Relaxed surfaces of La3Ni3Sb4 (I-43d)

Miller indices refer to the conventional cell with roughly a = 9.8 Å. A slab's termination, or an adsorbate's site, needn't be the most stable one. Unless it was free, the lattice is the bulk crystal's, which may come from another functional.

A (110) slab (12 La, 12 Ni and 16 Sb atoms), relaxed in RPBE:
40
Lattice="8.5568 0 0 -2.8523 8.0674 0 0 0 29.6131" pbc="T T F"
Sb 5.853 0.023 8.179
Sb 2.484 3.425 8.735
Ni 4.823 2.305 8.906
La 5.025 5.382 8.854
Ni 2.159 5.918 9.421
La -0.56 2.125 9.645
Sb -0.46 5.479 10.095
La 3.544 0.495 10.549
Ni -2.197 7.499 10.727
Sb 3.774 7.373 11.127
Sb 5.254 3.268 11.357
Ni -0.711 3.558 12.108
La 2.115 4.623 12.147
Sb 1.001 1.491 12.417
La 6.371 6.078 13.025
Ni 3.561 2.056 13.091
Sb 1.005 7.487 13.751
La 6.425 1.509 13.911
Ni 3.505 6.535 14.116
Sb -0.2 4.05 14.799
Sb 4.078 4.05 14.814
Ni -0.773 6.535 15.498
La 2.147 1.509 15.702
Sb 5.284 7.487 15.862
Ni -0.718 2.056 16.522
La 2.093 6.078 16.588
Sb 5.279 1.491 17.197
Ni 3.567 3.558 17.505
La 6.394 4.623 17.466
Sb 0.975 3.268 18.257
Sb -0.505 7.373 18.486
Ni 2.081 7.499 18.886
La 7.822 0.495 19.064
Sb 3.818 5.479 19.518
La 3.718 2.125 19.968
Ni 6.437 5.918 20.192
Ni 0.544 2.305 20.707
La 0.747 5.382 20.759
Sb 6.763 3.425 20.878
Sb 1.574 0.023 21.434

A (110) slab with H added as an adsorbate (1 H, 12 La, 12 Ni and 16 Sb atoms), relaxed in RPBE with the first 31 atoms held:
41
Lattice="8.5568 0 0 -2.8523 8.0674 0 0 0 29.6131" pbc="T T F"
Sb 5.853 0.023 6.929
Sb 2.484 3.425 7.485
La 5.025 5.382 7.604
Ni 4.823 2.305 7.656
Ni 2.159 5.918 8.171
La -0.56 2.125 8.395
Sb -0.46 5.479 8.845
La 3.544 0.495 9.299
Ni -2.197 7.499 9.477
Sb 3.774 7.373 9.877
Sb 5.254 3.268 10.107
Ni -0.711 3.558 10.858
La 2.115 4.623 10.897
Sb 1.001 1.491 11.167
Ni 3.561 2.056 11.841
La 6.371 6.078 11.775
Sb 1.005 7.487 12.501
La 6.425 1.509 12.661
Ni 3.505 6.535 12.866
Sb -0.2 4.05 13.549
Sb 4.078 4.05 13.564
Ni -0.773 6.535 14.248
La 2.147 1.509 14.452
Sb 5.284 7.487 14.612
Ni -0.718 2.056 15.272
La 2.093 6.078 15.338
Sb 5.279 1.491 15.947
La 6.394 4.623 16.216
Ni 3.567 3.558 16.255
Sb 0.975 3.268 17.007
Sb -0.505 7.373 17.236
Ni 2.076 7.507 17.601
La 7.808 0.493 17.807
Sb 3.835 5.511 18.222
La 3.694 2.198 18.801
Ni 6.417 5.811 18.927
Ni 0.768 2.426 19.576
Sb 6.883 3.34 19.569
La 0.818 5.39 19.569
Sb -1.301 8.027 20.097
H 1.961 3.292 20.228

A (110) slab with H added as an adsorbate (1 H, 12 La, 12 Ni and 16 Sb atoms), relaxed in RPBE with the first 31 atoms held:
41
Lattice="8.5568 0 0 -2.8523 8.0674 0 0 0 29.6131" pbc="T T F"
Sb 5.853 0.023 6.929
Sb 2.484 3.425 7.485
La 5.025 5.382 7.604
Ni 4.823 2.305 7.656
Ni 2.159 5.918 8.171
La -0.56 2.125 8.395
Sb -0.46 5.479 8.845
La 3.544 0.495 9.299
Ni -2.197 7.499 9.477
Sb 3.774 7.373 9.877
Sb 5.254 3.268 10.107
Ni -0.711 3.558 10.858
La 2.115 4.623 10.897
Sb 1.001 1.491 11.167
Ni 3.561 2.056 11.841
La 6.371 6.078 11.775
Sb 1.005 7.487 12.501
La 6.425 1.509 12.661
Ni 3.505 6.535 12.866
Sb -0.2 4.05 13.549
Sb 4.078 4.05 13.564
Ni -0.773 6.535 14.248
La 2.147 1.509 14.452
Sb 5.284 7.487 14.612
Ni -0.718 2.056 15.272
La 2.093 6.078 15.338
Sb 5.279 1.491 15.947
La 6.394 4.623 16.216
Ni 3.567 3.558 16.255
Sb 0.975 3.268 17.007
Sb -0.505 7.373 17.236
La 7.687 0.522 17.916
Ni 2.053 7.621 17.895
Sb 3.844 5.439 18.196
La 3.778 2.114 18.8
Ni -2.116 6.02 18.931
H 5.412 0.235 19.242
Ni 0.526 2.394 19.443
La 0.842 5.552 19.533
Sb 6.807 3.571 19.648
Sb 1.514 0.115 20.188

A (110) slab with N added as an adsorbate (12 La, 1 N, 12 Ni and 16 Sb atoms), relaxed in r2SCAN with the first 21 atoms held:
41
Lattice="8.4619 0 0 -2.8206 7.9779 0 0 0 29.4582" pbc="T T F"
Sb 5.156 3.459 6.922
Sb 0.966 1.457 7.454
La 1.918 4.476 7.542
Ni -0.837 3.247 7.665
Ni 3.387 1.958 8.132
La -2.054 6.18 8.352
Sb 1.045 7.37 8.821
La 6.358 1.472 9.263
Ni 3.482 6.408 9.481
Sb 4.208 3.96 9.744
Sb -0.11 3.99 10.069
La 2.22 1.512 10.842
Ni -0.684 6.493 10.801
Sb 5.303 7.426 11.1
La 2.176 5.936 11.699
Ni -0.661 2.016 11.788
Sb 5.24 1.431 12.431
La 6.313 4.496 12.58
Ni 3.505 3.403 12.906
Sb 1.022 3.093 13.502
Sb -0.388 7.082 13.456
Ni 2.105 7.411 14.129
La 7.722 0.481 14.367
Sb 3.827 5.371 14.577
Ni -2.087 6.018 15.183
La 3.552 1.939 15.251
Sb 6.786 3.447 15.745
La 0.755 5.517 16.042
Ni 0.769 2.514 16.191
Sb -1.578 7.969 16.949
Sb 2.802 7.761 17.052
Ni 5.309 2.22 17.333
La 4.873 5.198 17.821
Sb 2.043 3.558 18.307
N 4.067 2.919 18.47
La 7.684 2.119 18.628
Ni 1.94 6.045 18.799
Ni -2.34 7.296 19.291
La 3.511 0.827 19.361
Sb -0.472 5.645 19.457
Sb 3.716 7.382 20.061

A (110) slab with N added as an adsorbate (12 La, 1 N, 12 Ni and 16 Sb atoms), relaxed in r2SCAN with the first 21 atoms held:
41
Lattice="8.4619 0 0 -2.8206 7.9779 0 0 0 29.4582" pbc="T T F"
Sb 5.156 3.459 6.922
Sb 0.966 1.457 7.454
La 1.918 4.476 7.542
Ni -0.837 3.247 7.665
Ni 3.387 1.958 8.132
La -2.054 6.18 8.352
Sb 1.045 7.37 8.821
La 6.358 1.472 9.263
Ni 3.482 6.408 9.481
Sb 4.208 3.96 9.744
Sb -0.11 3.99 10.069
La 2.22 1.512 10.842
Ni -0.684 6.493 10.801
Sb 5.303 7.426 11.1
La 2.176 5.936 11.699
Ni -0.661 2.016 11.788
Sb 5.24 1.431 12.431
La 6.313 4.496 12.58
Ni 3.505 3.403 12.906
Sb 1.022 3.093 13.502
Sb -0.388 7.082 13.456
Ni 2.121 7.338 13.959
La 7.717 0.47 14.379
Sb 3.866 5.36 14.627
Ni -2.041 5.981 15.186
La 3.608 1.96 15.267
Sb 6.842 3.519 15.763
Ni 0.719 2.508 16.099
La 0.883 5.573 16.07
Sb -1.404 7.963 16.851
Ni 5.65 1.96 17.175
Sb 3.231 7.536 17.469
La 4.841 4.748 18.077
Sb 1.873 3.435 18.228
Ni 5.625 7.396 18.821
Ni 1.76 5.951 18.942
N 5.338 2.634 18.985
La 7.527 2.184 19.292
La 3.741 1.059 19.359
Sb -0.709 6.018 19.352
Sb 3.601 7.092 20.371

A (110) slab with O added as an adsorbate (12 La, 12 Ni, 1 O and 16 Sb atoms), relaxed in r2SCAN with the first 21 atoms held:
41
Lattice="8.4619 0 0 -2.8206 7.9779 0 0 0 29.4582" pbc="T T F"
Sb 5.156 3.459 6.922
Sb 0.966 1.457 7.454
La 1.918 4.476 7.542
Ni -0.837 3.247 7.665
Ni 3.387 1.958 8.132
La -2.054 6.18 8.352
Sb 1.045 7.37 8.821
La 6.358 1.472 9.263
Ni 3.482 6.408 9.481
Sb 4.208 3.96 9.744
Sb -0.11 3.99 10.069
La 2.22 1.512 10.842
Ni -0.684 6.493 10.801
Sb 5.303 7.426 11.1
La 2.176 5.936 11.699
Ni -0.661 2.016 11.788
Sb 5.24 1.431 12.431
La 6.313 4.496 12.58
Ni 3.505 3.403 12.906
Sb 1.022 3.093 13.502
Sb -0.388 7.082 13.456
Ni 2.109 7.355 13.994
La 7.732 0.503 14.373
Sb 3.844 5.418 14.504
La 3.609 1.905 15.222
Ni -2.079 5.942 15.173
Sb 6.796 3.391 15.997
La 0.816 5.527 16.081
Ni 0.797 2.461 16.19
Sb -1.52 7.947 16.859
Sb 2.755 7.972 17.334
Ni 4.917 2.421 17.471
La 4.984 5.481 17.694
Sb 2.552 3.477 17.932
Ni 1.933 5.855 18.817
La -0.386 2.191 18.955
Ni -2.23 7.368 19.447
Sb -0.49 5.558 19.454
La 3.23 0.674 19.64
Sb 3.684 7.362 20.025
O 1.153 1.152 20.149

A (110) slab with O added as an adsorbate (12 La, 12 Ni, 1 O and 16 Sb atoms), relaxed in r2SCAN with the first 21 atoms held:
41
Lattice="8.4619 0 0 -2.8206 7.9779 0 0 0 29.4582" pbc="T T F"
Sb 5.156 3.459 6.922
Sb 0.966 1.457 7.454
La 1.918 4.476 7.542
Ni -0.837 3.247 7.665
Ni 3.387 1.958 8.132
La -2.054 6.18 8.352
Sb 1.045 7.37 8.821
La 6.358 1.472 9.263
Ni 3.482 6.408 9.481
Sb 4.208 3.96 9.744
Sb -0.11 3.99 10.069
La 2.22 1.512 10.842
Ni -0.684 6.493 10.801
Sb 5.303 7.426 11.1
La 2.176 5.936 11.699
Ni -0.661 2.016 11.788
Sb 5.24 1.431 12.431
La 6.313 4.496 12.58
Ni 3.505 3.403 12.906
Sb 1.022 3.093 13.502
Sb -0.388 7.082 13.456
La 7.74 0.489 14.278
Ni 2.12 7.417 14.306
Sb 3.873 5.383 14.557
La 3.551 1.911 15.201
Ni -2.114 5.989 15.27
Sb 6.702 3.394 15.829
La 0.782 5.432 16.073
Ni 0.743 2.433 16.166
Sb -1.863 7.949 16.945
Sb 2.775 7.908 16.991
Ni 4.927 2.31 17.493
Sb 2.423 3.372 18.018
La 5.202 5.087 18.215
Ni 2.343 6.127 18.722
La -0.728 2.325 18.813
Ni -2.045 7.416 19.332
O 5.616 2.949 19.38
Sb -0.057 5.97 19.437
La 4.142 1.173 19.772
Sb 4.048 7.396 20.171

A (110) slab (12 La, 12 Ni and 16 Sb atoms), relaxed in r2SCAN with the first 21 atoms held:
40
Lattice="8.4619 0 0 -2.8206 7.9779 0 0 0 29.4582" pbc="T T F"
Sb 5.156 3.459 6.922
Sb 0.966 1.457 7.454
La 1.918 4.476 7.542
Ni -0.837 3.247 7.665
Ni 3.387 1.958 8.132
La -2.054 6.18 8.352
Sb 1.045 7.37 8.821
La 6.358 1.472 9.263
Ni 3.482 6.408 9.481
Sb 4.208 3.96 9.744
Sb -0.11 3.99 10.069
La 2.22 1.512 10.842
Ni -0.684 6.493 10.801
Sb 5.303 7.426 11.1
La 2.176 5.936 11.699
Ni -0.661 2.016 11.788
Sb 5.24 1.431 12.431
La 6.313 4.496 12.58
Ni 3.505 3.403 12.906
Sb 1.022 3.093 13.502
Sb -0.388 7.082 13.456
Ni 2.095 7.396 14.062
La 7.729 0.503 14.373
Sb 3.829 5.419 14.529
Ni -2.075 6.001 15.174
La 3.589 1.946 15.258
Sb 6.718 3.434 15.852
La 0.813 5.496 16.112
Ni 0.73 2.499 16.16
Sb 1.301 0 16.89
Sb 2.802 7.941 17.206
Ni 4.895 2.411 17.469
La 4.953 5.455 17.702
Sb 2.456 3.377 18.136
La -0.645 2.19 18.602
Ni 1.978 5.944 18.824
Ni -2.25 7.235 19.292
La 3.335 0.484 19.412
Sb -0.44 5.443 19.507
Sb 3.745 7.442 20.036

A (110) slab with C added as an adsorbate (1 C, 12 La, 12 Ni and 16 Sb atoms), relaxed in r2SCAN with the first 21 atoms held:
41
Lattice="8.4619 0 0 -2.8206 7.9779 0 0 0 29.4582" pbc="T T F"
Sb 5.156 3.459 6.922
Sb 0.966 1.457 7.454
La 1.918 4.476 7.542
Ni -0.837 3.247 7.665
Ni 3.387 1.958 8.132
La -2.054 6.18 8.352
Sb 1.045 7.37 8.821
La 6.358 1.472 9.263
Ni 3.482 6.408 9.481
Sb 4.208 3.96 9.744
Sb -0.11 3.99 10.069
La 2.22 1.512 10.842
Ni -0.684 6.493 10.801
Sb 5.303 7.426 11.1
La 2.176 5.936 11.699
Ni -0.661 2.016 11.788
Sb 5.24 1.431 12.431
La 6.313 4.496 12.58
Ni 3.505 3.403 12.906
Sb 1.022 3.093 13.502
Sb -0.388 7.082 13.456
Ni 2.104 7.42 14.179
La 7.736 0.47 14.359
Sb 3.826 5.371 14.572
Ni -2.088 6.013 15.181
La 3.534 1.932 15.252
Sb 6.794 3.419 15.738
La 0.731 5.511 16.057
Ni 0.763 2.499 16.16
Sb 1.257 0.012 16.966
Sb 2.79 7.762 16.981
Ni 5.367 2.2 17.369
La 4.946 5.315 17.77
Sb 2.154 3.515 18.246
C 4.155 2.868 18.443
La -0.749 2.154 18.68
Ni 1.986 6.061 18.782
Ni -2.309 7.27 19.312
La 3.489 0.665 19.428
Sb -0.424 5.577 19.475
Sb 3.755 7.379 20.088

A (110) slab with C added as an adsorbate (1 C, 12 La, 12 Ni and 16 Sb atoms), relaxed in r2SCAN with the first 21 atoms held:
41
Lattice="8.4619 0 0 -2.8206 7.9779 0 0 0 29.4582" pbc="T T F"
Sb 5.156 3.459 6.922
Sb 0.966 1.457 7.454
La 1.918 4.476 7.542
Ni -0.837 3.247 7.665
Ni 3.387 1.958 8.132
La -2.054 6.18 8.352
Sb 1.045 7.37 8.821
La 6.358 1.472 9.263
Ni 3.482 6.408 9.481
Sb 4.208 3.96 9.744
Sb -0.11 3.99 10.069
La 2.22 1.512 10.842
Ni -0.684 6.493 10.801
Sb 5.303 7.426 11.1
La 2.176 5.936 11.699
Ni -0.661 2.016 11.788
Sb 5.24 1.431 12.431
La 6.313 4.496 12.58
Ni 3.505 3.403 12.906
Sb 1.022 3.093 13.502
Sb -0.388 7.082 13.456
Ni 2.103 7.412 14.142
La 7.752 0.485 14.35
Sb 3.833 5.412 14.546
La 3.575 1.924 15.217
Ni -2.084 5.95 15.196
Sb 6.691 3.363 15.894
Ni 0.744 2.481 16.106
La 0.731 5.45 16.101
Sb 1.305 0.021 16.891
Sb 2.739 7.804 17.047
Ni 5.034 2.466 17.745
La 5.064 5.426 17.765
Sb 2.548 3.394 18.038
La -0.485 2.254 18.725
Ni 2.108 5.931 18.767
C 5.708 1.21 18.905
Ni -2.176 7.289 19.277
La 3.379 0.538 19.498
Sb -0.346 5.476 19.51
Sb 3.759 7.505 20.09

A (110) slab with C added as an adsorbate (1 C, 12 La, 12 Ni and 16 Sb atoms), relaxed in r2SCAN with the first 21 atoms held:
41
Lattice="8.4619 0 0 -2.8206 7.9779 0 0 0 29.4582" pbc="T T F"
Sb 5.156 3.459 6.922
Sb 0.966 1.457 7.454
La 1.918 4.476 7.542
Ni -0.837 3.247 7.665
Ni 3.387 1.958 8.132
La -2.054 6.18 8.352
Sb 1.045 7.37 8.821
La 6.358 1.472 9.263
Ni 3.482 6.408 9.481
Sb 4.208 3.96 9.744
Sb -0.11 3.99 10.069
La 2.22 1.512 10.842
Ni -0.684 6.493 10.801
Sb 5.303 7.426 11.1
La 2.176 5.936 11.699
Ni -0.661 2.016 11.788
Sb 5.24 1.431 12.431
La 6.313 4.496 12.58
Ni 3.505 3.403 12.906
Sb 1.022 3.093 13.502
Sb -0.388 7.082 13.456
Ni 2.092 7.454 14.212
La 7.769 0.479 14.326
Sb 3.811 5.404 14.567
La 3.527 1.935 15.193
Ni -2.075 5.961 15.191
Sb 6.651 3.48 15.948
La 0.816 5.408 16.15
Ni 0.657 2.414 16.151
Sb 5.602 0.021 16.752
Sb -1.512 7.872 16.907
Ni 4.884 2.398 17.468
La 4.702 5.53 17.865
Sb 2.465 2.944 18.155
La -0.694 2.008 18.578
Ni 1.726 5.051 19.259
Ni -2.09 7.155 19.285
La 0.885 7.965 19.313
Sb -0.721 5.096 19.621
C 2.895 6.198 19.786
Sb 4.252 7.431 20.689

A (110) slab with C added as an adsorbate (1 C, 12 La, 12 Ni and 16 Sb atoms), relaxed in r2SCAN with the first 21 atoms held:
41
Lattice="8.4619 0 0 -2.8206 7.9779 0 0 0 29.4582" pbc="T T F"
Sb 5.156 3.459 6.922
Sb 0.966 1.457 7.454
La 1.918 4.476 7.542
Ni -0.837 3.247 7.665
Ni 3.387 1.958 8.132
La -2.054 6.18 8.352
Sb 1.045 7.37 8.821
La 6.358 1.472 9.263
Ni 3.482 6.408 9.481
Sb 4.208 3.96 9.744
Sb -0.11 3.99 10.069
La 2.22 1.512 10.842
Ni -0.684 6.493 10.801
Sb 5.303 7.426 11.1
La 2.176 5.936 11.699
Ni -0.661 2.016 11.788
Sb 5.24 1.431 12.431
La 6.313 4.496 12.58
Ni 3.505 3.403 12.906
Sb 1.022 3.093 13.502
Sb -0.388 7.082 13.456
La 7.793 0.47 14.301
Ni 2.107 7.472 14.307
Sb 3.814 5.413 14.535
La 3.515 1.967 15.177
Ni -2.079 5.973 15.195
Sb 6.675 3.441 15.881
Ni 0.664 2.436 16.159
La 0.788 5.456 16.177
Sb 5.606 0.111 16.807
Sb -1.566 7.886 16.961
Ni 4.861 2.419 17.483
La 4.77 5.449 17.733
Sb 2.409 3.066 18.083
C 2.482 6.733 18.482
La -0.705 2.119 18.626
Ni 1.591 5.237 18.941
Ni -2.395 7.162 19.324
La 3.46 0.246 19.405
Sb -0.76 5.305 19.748
Sb 3.717 7.362 20.251

A (110) slab (12 La, 12 Ni and 16 Sb atoms), relaxed in r2SCAN with the first 15 atoms held:
40
Lattice="8.4619 0 0 -2.8206 7.9779 0 0 0 28.7469" pbc="T T F"
Sb -0.415 5.397 11.986
La 3.526 0.499 12.138
Ni -2.115 7.479 12.138
Sb 5.226 3.168 13.002
Sb 3.816 7.157 13.002
Ni -0.705 3.49 13.865
La 2.115 4.488 13.865
Sb 0.996 1.408 14.018
Ni 3.526 1.994 14.729
La -2.115 5.983 14.729
Sb 0.996 7.391 15.44
La 6.346 1.496 15.593
Ni 3.526 6.482 15.593
Sb -0.166 3.989 16.456
Sb 4.065 3.989 16.456
La 3.561 1.82 8.023
Ni -1.949 5.804 8.156
Sb 6.612 3.257 8.273
La 0.475 5.532 8.889
Ni 0.638 2.542 8.953
Sb 1.079 0.041 9.355
Sb 2.673 7.838 9.542
Ni 4.872 2.38 10.148
Sb 2.448 3.44 10.507
La 5.046 5.423 10.477
La 7.72 1.998 11.248
Ni 2.13 5.936 11.245
La 2.089 1.512 17.246
Ni -0.756 6.499 17.353
Sb 5.206 7.373 17.46
La 2.033 5.945 18.121
Ni 7.642 1.922 18.252
La 6.351 4.555 19.024
Sb 5.164 1.529 19.057
Ni 3.47 3.541 19.161
Sb 1.042 3.067 19.852
Sb -0.392 7.222 19.891
Ni 2.08 7.361 20.367
La 7.928 0.427 20.615
Sb 3.774 5.524 20.773

A (211) slab (18 La, 18 Ni and 24 Sb atoms), relaxed in r2SCAN with the first 20 atoms held:
60
Lattice="8.4619 0 0 0 13.8182 0 0 0 26.6976" pbc="T T F"
Sb 2.406 7.925 11.809
Sb 6.637 12.802 11.809
La 7.757 9.5 11.897
La 3.526 11.227 11.897
La 4.936 1.727 12.396
La 0.705 5.182 12.396
Ni 4.936 8.636 12.396
Ni 0.705 12.091 12.396
Ni 2.115 2.591 12.894
Ni 6.346 4.318 12.894
Sb 2.406 0 13.569
Sb 6.637 6.909 13.569
Sb 8.047 2.439 13.803
Sb 3.816 4.471 13.803
Ni 0.705 7.773 13.891
Ni 4.936 12.955 13.891
Sb 1.244 10.364 14.39
Sb 5.475 10.364 14.39
La 3.526 7.773 14.889
La 7.757 12.955 14.889
Sb 7.996 1.186 7.8
Sb 3.765 5.724 7.8
La 4.913 2.688 8.043
La 0.682 4.221 8.043
La 2.311 8.565 8.609
La 6.542 12.163 8.609
Ni 1.962 1.656 8.7
Ni 6.193 5.253 8.7
Sb 8.055 6.934 9.273
Ni 7.794 9.438 9.261
Ni 3.563 11.289 9.261
Sb 3.824 13.793 9.273
Sb 5.258 9.391 9.766
Sb 1.027 11.337 9.766
Ni 6.241 0.863 9.852
Ni 2.01 6.046 9.852
Sb 6.965 3.421 10.427
Sb 2.734 3.488 10.427
La 0.692 0.894 10.913
La 4.923 6.015 10.913
Sb 5.244 1.027 15.725
Sb 1.013 5.882 15.725
La 2.057 2.606 15.882
La 6.288 4.303 15.882
La 7.679 8.621 16.293
La 3.448 12.106 16.293
Ni 7.699 1.669 16.637
Ni 3.468 5.24 16.637
Ni 4.78 9.471 17.021
Ni 0.549 11.256 17.021
Ni 3.444 1.091 17.563
Ni 7.675 5.818 17.563
Sb 5.241 6.922 17.67
Sb 2.304 9.436 17.727
Sb 6.535 11.292 17.727
Sb 1.01 13.805 17.67
Sb 3.865 3.432 18.532
Sb 8.096 3.477 18.532
La 6.295 0.802 18.69
La 2.064 6.107 18.69

A (100) slab (18 La, 18 Ni and 24 Sb atoms), relaxed in r2SCAN with the first 24 atoms held:
60
Lattice="9.7709 0 0 0 9.7709 0 0 0 29.7934" pbc="T T F"
Sb 1.724 6.61 12.203
Sb 8.047 8.047 12.203
Ni 0 2.443 12.705
La 4.885 7.328 12.705
Sb 4.167 0.718 13.208
Sb 5.604 4.167 13.208
La 7.328 1.221 13.927
La 2.443 3.664 13.927
Ni 7.328 6.107 13.927
Ni 2.443 8.55 13.927
Sb 0.718 0.718 14.645
Sb 9.053 4.167 14.645
Ni 4.885 2.443 15.148
La 0 7.328 15.148
Sb 3.161 6.61 15.651
Sb 6.61 8.047 15.651
La 3.664 0 16.37
Ni 8.55 0 16.37
Ni 1.221 4.885 16.37
La 6.107 4.885 16.37
Sb 6.61 1.724 17.088
Sb 3.161 3.161 17.088
La 0 2.443 17.591
Ni 4.885 7.328 17.591
La 0 2.443 8.114
Ni 4.885 7.328 8.331
Sb 9.164 5.527 8.372
Sb 0.607 9.129 8.372
La 2.447 6.379 9.053
La 7.324 8.278 9.053
Ni 2.269 1.069 9.31
Ni 7.502 3.817 9.31
Sb 5.547 5.397 9.644
Sb 4.223 9.259 9.644
Ni 0 7.328 10.227
La 4.885 2.443 10.523
Sb 8.015 1.67 10.695
Sb 1.756 3.216 10.695
Ni 3.598 4.94 11.39
Ni 6.173 9.716 11.39
La 1.223 0.002 11.527
La 8.548 4.883 11.527
Sb 9.025 5.627 18.072
Sb 0.746 9.03 18.072
La 2.486 6 18.703
La 7.285 8.657 18.703
Ni 2.389 1.16 18.948
Ni 7.382 3.726 18.948
Sb 5.721 5.656 19.74
Sb 4.05 9.001 19.74
La 4.885 2.443 19.794
Ni 0 7.328 20.066
Sb 7.85 1.827 20.716
Sb 1.921 3.058 20.716
Ni 3.428 5.083 20.926
Ni 6.343 9.573 20.926
La 0.726 0.136 21.182
La 9.045 4.75 21.182
Sb 2.285 7.22 21.645
Sb 7.486 7.436 21.645

A (310) slab (24 La, 24 Ni and 32 Sb atoms), relaxed in r2SCAN with the first 36 atoms held:
80
Lattice="9.7709 0 0 -4.8855 15.4492 0 0 0 28.9081" pbc="T T F"
Sb 5.604 5.271 11.819
Sb 1.724 2.635 12
Sb -0.718 10.36 12
Ni 1.221 8.497 12.137
La 6.107 8.497 12.137
Sb -0.718 6.634 12.273
Sb 1.724 14.359 12.273
La 4.885 1.931 12.523
La 2.443 5.793 12.523
Sb 5.604 11.723 12.455
Ni 2.443 0.386 13.295
Ni 0 4.249 13.295
Sb 8.047 2.181 13.363
La -1.221 13.132 13.682
Ni 3.664 13.132 13.682
Sb 3.161 8.633 14
Ni 4.885 6.566 14.068
Ni -2.443 10.428 14.068
La 7.328 5.021 14.84
La 0 8.883 14.84
Sb -4.167 14.54 14.908
Sb 4.167 4.18 15.09
Sb 1.724 11.905 15.09
La 1.221 2.317 15.227
Ni 6.107 2.317 15.227
Sb 4.167 0.454 15.363
Sb 6.61 8.179 15.363
Sb 0.718 5.543 15.545
La 4.885 11.201 15.613
La 2.443 15.063 15.613
Ni 2.443 9.656 16.385
Ni 0 13.518 16.385
Sb -1.724 11.451 16.453
Ni -1.221 6.952 16.771
La 3.664 6.952 16.771
Sb 8.047 2.454 17.09
Sb 7.421 4.804 7.961
Ni -0.186 3.541 8.27
Sb 9.047 1.083 8.742
La 4.699 6.097 8.811
La 2.432 1.866 8.89
Sb 1.732 4.978 8.99
Sb 6.699 8.754 8.955
La 1.494 14.721 9.149
Sb 4.133 12.598 9.172
Sb 5.628 2.578 9.269
Ni -4.037 14.55 9.333
La 0.018 7.711 9.392
La -2.514 11.839 9.632
Ni 7.327 6.484 10.131
Ni 4.878 10.336 10.147
Sb 3.065 8.486 10.302
Ni 3.66 3.878 10.488
La -1.14 3.783 10.706
Sb -1.697 14.783 10.702
Ni 7.248 1.085 10.791
Ni -0.089 12.843 11.248
La 4.895 15.084 11.751
La 2.428 11.215 11.862
Ni -0.059 0.44 17.25
Ni 2.364 4.355 17.266
La -2.557 14.408 17.646
La 4.858 2.841 17.911
Ni 5.802 11.594 18.017
Sb 0.747 8.251 18.082
La 1.452 11.513 18.267
La -2.437 8.94 18.444
Sb 6.604 5.768 18.546
Sb 4.193 13.576 18.454
Sb 1.777 2.148 18.556
La -0.137 4.894 18.574
Sb 4.163 9.69 18.558
Sb 0.351 14.52 18.788
Ni 4.701 7.279 19.172
Ni 7.07 3.263 19.341
Ni 3.776 0.96 19.535
Sb 2.564 6.036 19.549
Ni 2.462 14.572 19.946
La 8.984 1.044 19.954
Sb 5.953 1.319 20.745

A (321) slab (24 La, 24 Ni and 32 Sb atoms), relaxed in r2SCAN with the first 34 atoms held:
80
Lattice="8.4619 0 0 -2.8206 21.1076 0 0 0 25.6055" pbc="T T F"
Sb 5.226 19.955 11.027
Ni 4.936 14.511 11.084
La 3.526 17.15 11.084
Sb 5.226 11.84 11.257
La 4.936 0.377 11.411
La 6.346 5.654 11.411
Sb -0.166 8.292 11.411
Sb 4.065 8.292 11.411
Ni -0.705 10.931 11.411
Ni 0.705 16.208 11.411
La 0.705 2.073 11.737
Ni -0.705 20.542 11.737
Sb 3.816 3.636 11.948
Sb 2.406 14.19 11.948
Sb -1.825 16.185 12.332
Ni 6.346 2.827 12.39
La 2.115 10.742 12.39
Sb 0.996 18.624 12.563
La 2.115 6.219 13.043
Ni 3.526 19.411 13.043
Sb -0.415 12.416 13.638
Ni -0.705 6.973 13.696
La 6.346 9.612 13.696
Sb -0.415 4.301 13.868
Sb 2.655 0.754 14.022
Sb 6.886 0.754 14.022
Ni 2.115 3.392 14.022
Ni 3.526 8.669 14.022
La 4.936 13.946 14.022
La -2.115 19.223 14.022
Ni 2.115 13.004 14.348
La 0.705 15.642 14.348
Sb 5.226 6.652 14.56
Sb 3.816 17.205 14.56
La 7.891 0.099 8.11
Ni 0.889 13.41 8.268
Sb 5.177 6.558 8.403
Sb 2.596 19.279 8.465
Sb 0.551 15.825 8.605
La 3.713 3.609 8.711
Ni 5.029 0.654 8.809
La 2.061 7.965 8.931
Sb 5.738 15.863 8.887
La 3.305 13.402 9.018
Ni 4.886 18.288 9.032
Sb 0.953 11.026 9.118
Sb 2.431 0.642 9.183
Ni 0.703 2.588 9.156
La 6.257 9.513 9.266
Ni -0.858 6.84 9.37
Sb 6.632 2.597 9.649
Sb 0.988 5.062 9.65
La -0.525 18.482 9.742
Ni 3.423 10.455 10.022
Ni 3.416 5.888 10.351
La -0.594 13.646 10.662
Sb 1.027 8.651 14.76
La 4.839 3.225 14.915
Sb 3.81 11.067 15.284
Ni 6.262 16.379 15.351
La 2.023 19.696 15.503
Ni 6.341 11.93 15.8
La 0.596 2.208 16.267
Sb 2.349 4.982 16.32
Ni 2.014 16.747 16.38
Ni -1.01 20.32 16.459
La -0.623 6.446 16.591
La 0.772 11.645 16.581
Ni 6.061 1.216 16.689
Ni 4.848 5.314 16.668
Sb 2.809 14.32 16.742
Sb -0.386 17.768 16.662
La 3.513 8.122 16.85
Ni 0.252 9.083 17.005
Sb 5.972 14.187 16.96
Sb 3.558 0.993 17.105
Sb 4.98 20.455 17.092
Sb 6.411 9.847 17.299
La 4.94 17.134 17.496
Sb 6.454 3.629 17.641
